Relaxed surfaces of Pt8Al (I4/mmm)

Miller indices refer to the conventional cell with roughly a = 8.3 Å, c = 3.9 Å. A slab's termination, or an adsorbate's site, needn't be the most stable one. Unless it was free, the lattice is the bulk crystal's, which may come from another functional.

A (301) slab (4 Al and 32 Pt atoms), relaxed in RPBE:
36
Lattice="8.417 0 0 4.1976 7.2956 0 0 0 21.1592" pbc="T T F"
Pt 5.588 1.623 7.097
Pt 8.423 1.592 7.137
Pt 4.193 4.034 7.097
Pt 5.581 6.507 7.137
Al 2.824 1.633 7.247
Pt 7 4.048 7.177
Pt 9.835 4.045 7.177
Pt 8.411 6.507 7.177
Pt 11.247 6.505 7.171
Al 0.001 0.001 9.38
Pt 2.761 0.015 9.384
Pt 1.39 2.386 9.384
Pt 4.196 2.427 9.384
Pt 7.035 2.401 9.473
Pt 5.59 4.9 9.473
Pt 8.428 4.874 9.528
Pt 11.225 4.908 9.471
Pt 9.852 7.282 9.471
Pt 1.389 0.803 11.631
Pt 4.227 0.777 11.686
Pt 7.008 0.769 11.688
Pt 2.781 3.276 11.686
Pt 4.161 5.691 11.688
Pt 5.62 3.25 11.776
Pt 8.426 3.291 11.775
Pt 7.055 5.662 11.775
Al 9.815 5.676 11.779
Al 6.992 4.044 13.912
Pt 2.817 1.629 13.982
Pt 8.399 1.632 13.982
Pt 9.81 4.085 14.022
Pt 5.603 6.466 13.982
Pt 8.433 6.466 14.022
Pt 11.184 6.468 13.989
Pt 5.623 1.643 14.062
Pt 4.229 4.055 14.062

A (301) slab with H added as an adsorbate (4 Al, 1 H and 32 Pt atoms), relaxed in RPBE with the first 18 atoms held:
37
Lattice="8.417 0 0 4.1976 7.2956 0 0 0 21.1592" pbc="T T F"
Pt 5.588 1.623 5.847
Pt 4.193 4.034 5.847
Pt 8.423 1.592 5.887
Pt 7 4.048 5.927
Pt 9.835 4.045 5.927
Pt 5.581 6.507 5.887
Pt 8.411 6.507 5.927
Pt 11.247 6.505 5.921
Al 2.824 1.633 5.997
Al 0.001 0.001 8.13
Pt 2.761 0.015 8.134
Pt 1.39 2.386 8.134
Pt 4.196 2.427 8.134
Pt 7.035 2.401 8.223
Pt 5.59 4.9 8.223
Pt 11.225 4.908 8.221
Pt 9.852 7.282 8.221
Pt 8.428 4.874 8.278
Pt 1.393 0.806 10.393
Pt 4.225 0.781 10.453
Pt 7.002 0.773 10.453
Pt 5.615 3.248 10.534
Pt 2.784 3.272 10.453
Pt 8.423 3.286 10.521
Pt 4.162 5.684 10.453
Pt 7.049 5.662 10.521
Al 9.815 5.676 10.532
Pt 8.414 1.633 12.746
Al 7.006 4.052 12.665
Pt 5.611 6.479 12.746
Pt 2.779 1.607 12.782
Pt 9.793 4.092 12.771
Pt 8.431 6.448 12.771
Pt 11.188 6.47 12.751
Pt 5.668 1.624 12.851
Pt 4.235 4.102 12.851
H 4.212 2.436 13.66

A (301) slab with H added as an adsorbate (4 Al, 1 H and 32 Pt atoms), relaxed in RPBE with the first 18 atoms held:
37
Lattice="8.417 0 0 4.1976 7.2956 0 0 0 21.1592" pbc="T T F"
Pt 5.588 1.623 5.847
Pt 4.193 4.034 5.847
Pt 8.423 1.592 5.887
Pt 7 4.048 5.927
Pt 9.835 4.045 5.927
Pt 5.581 6.507 5.887
Pt 8.411 6.507 5.927
Pt 11.247 6.505 5.921
Al 2.824 1.633 5.997
Al 0.001 0.001 8.13
Pt 2.761 0.015 8.134
Pt 1.39 2.386 8.134
Pt 4.196 2.427 8.134
Pt 7.035 2.401 8.223
Pt 5.59 4.9 8.223
Pt 11.225 4.908 8.221
Pt 9.852 7.282 8.221
Pt 8.428 4.874 8.278
Pt 1.396 0.794 10.392
Pt 2.794 3.256 10.444
Pt 4.173 5.669 10.448
Pt 4.243 0.768 10.459
Pt 7.021 0.753 10.461
Pt 5.631 3.213 10.53
Pt 8.431 3.275 10.527
Pt 7.052 5.646 10.515
Al 9.824 5.662 10.528
Pt 2.831 1.591 12.746
Pt 8.436 1.602 12.746
Al 7.013 4.021 12.66
Pt 5.631 6.435 12.744
Pt 11.22 6.43 12.74
Pt 4.26 4.02 12.807
Pt 9.836 4.048 12.768
Pt 8.454 6.415 12.754
Pt 5.662 1.603 12.926
H 5.718 1.541 14.48

A (301) slab with H added as an adsorbate (4 Al, 1 H and 32 Pt atoms), relaxed in RPBE with the first 18 atoms held:
37
Lattice="8.417 0 0 4.1976 7.2956 0 0 0 21.1592" pbc="T T F"
Pt 5.588 1.623 5.847
Pt 4.193 4.034 5.847
Pt 8.423 1.592 5.887
Pt 7 4.048 5.927
Pt 9.835 4.045 5.927
Pt 5.581 6.507 5.887
Pt 8.411 6.507 5.927
Pt 11.247 6.505 5.921
Al 2.824 1.633 5.997
Al 0.001 0.001 8.13
Pt 2.761 0.015 8.134
Pt 1.39 2.386 8.134
Pt 4.196 2.427 8.134
Pt 7.035 2.401 8.223
Pt 5.59 4.9 8.223
Pt 11.225 4.908 8.221
Pt 9.852 7.282 8.221
Pt 8.428 4.874 8.278
Pt 1.396 0.807 10.389
Pt 7.013 0.767 10.448
Pt 4.162 5.696 10.448
Pt 4.233 0.779 10.453
Pt 2.786 3.281 10.453
Pt 5.627 3.254 10.514
Pt 8.437 3.296 10.525
Pt 7.064 5.669 10.525
Al 9.82 5.679 10.566
Pt 2.838 1.641 12.744
Pt 8.421 1.638 12.734
Al 7.014 4.056 12.662
Pt 5.619 6.482 12.734
Pt 5.655 1.676 12.811
Pt 4.273 4.065 12.811
Pt 9.823 4.068 12.831
Pt 8.425 6.486 12.831
Pt 11.233 6.497 12.799
H 9.782 5.658 13.769

A (301) slab with O added as an adsorbate (4 Al, 1 O and 32 Pt atoms), relaxed in RPBE with the first 18 atoms held:
37
Lattice="8.417 0 0 4.1976 7.2956 0 0 0 21.1592" pbc="T T F"
Pt 5.588 1.623 5.847
Pt 4.193 4.034 5.847
Pt 8.423 1.592 5.887
Pt 7 4.048 5.927
Pt 9.835 4.045 5.927
Pt 5.581 6.507 5.887
Pt 8.411 6.507 5.927
Pt 11.247 6.505 5.921
Al 2.824 1.633 5.997
Al 0.001 0.001 8.13
Pt 2.761 0.015 8.134
Pt 1.39 2.386 8.134
Pt 4.196 2.427 8.134
Pt 7.035 2.401 8.223
Pt 5.59 4.9 8.223
Pt 11.225 4.908 8.221
Pt 9.852 7.282 8.221
Pt 8.428 4.874 8.278
Pt 1.384 0.809 10.407
Pt 7.023 0.768 10.444
Pt 2.784 3.258 10.427
Pt 4.171 5.68 10.433
Pt 4.242 0.78 10.454
Pt 7.052 5.664 10.512
Al 9.819 5.669 10.517
Pt 5.633 3.237 10.562
Pt 8.408 3.283 10.555
Pt 2.812 1.57 12.746
Pt 9.831 4.073 12.74
Pt 5.596 6.43 12.744
Pt 11.184 6.43 12.726
Pt 8.523 1.57 12.788
Pt 4.195 4.034 12.785
Al 6.977 4.189 12.758
Pt 8.432 6.424 12.767
Pt 5.506 1.553 12.879
O 7.035 2.663 13.773

A (301) slab with O added as an adsorbate (4 Al, 1 O and 32 Pt atoms), relaxed in RPBE with the first 18 atoms held:
37
Lattice="8.417 0 0 4.1976 7.2956 0 0 0 21.1592" pbc="T T F"
Pt 5.588 1.623 5.847
Pt 4.193 4.034 5.847
Pt 8.423 1.592 5.887
Pt 7 4.048 5.927
Pt 9.835 4.045 5.927
Pt 5.581 6.507 5.887
Pt 8.411 6.507 5.927
Pt 11.247 6.505 5.921
Al 2.824 1.633 5.997
Al 0.001 0.001 8.13
Pt 2.761 0.015 8.134
Pt 1.39 2.386 8.134
Pt 4.196 2.427 8.134
Pt 7.035 2.401 8.223
Pt 5.59 4.9 8.223
Pt 11.225 4.908 8.221
Pt 9.852 7.282 8.221
Pt 8.428 4.874 8.278
Pt 1.386 0.802 10.362
Pt 7.007 0.771 10.438
Pt 4.163 5.689 10.438
Pt 4.234 0.784 10.452
Pt 2.791 3.279 10.452
Pt 8.412 3.284 10.527
Pt 7.042 5.654 10.527
Al 9.812 5.675 10.516
Pt 5.609 3.244 10.565
Pt 2.757 1.594 12.737
Pt 8.403 1.608 12.716
Al 7.156 4.139 12.733
Pt 5.584 6.482 12.716
Pt 11.182 6.467 12.74
Pt 9.818 4.088 12.76
Pt 8.439 6.471 12.76
Pt 5.579 1.556 12.906
Pt 4.131 4.06 12.906
O 5.899 3.412 13.841
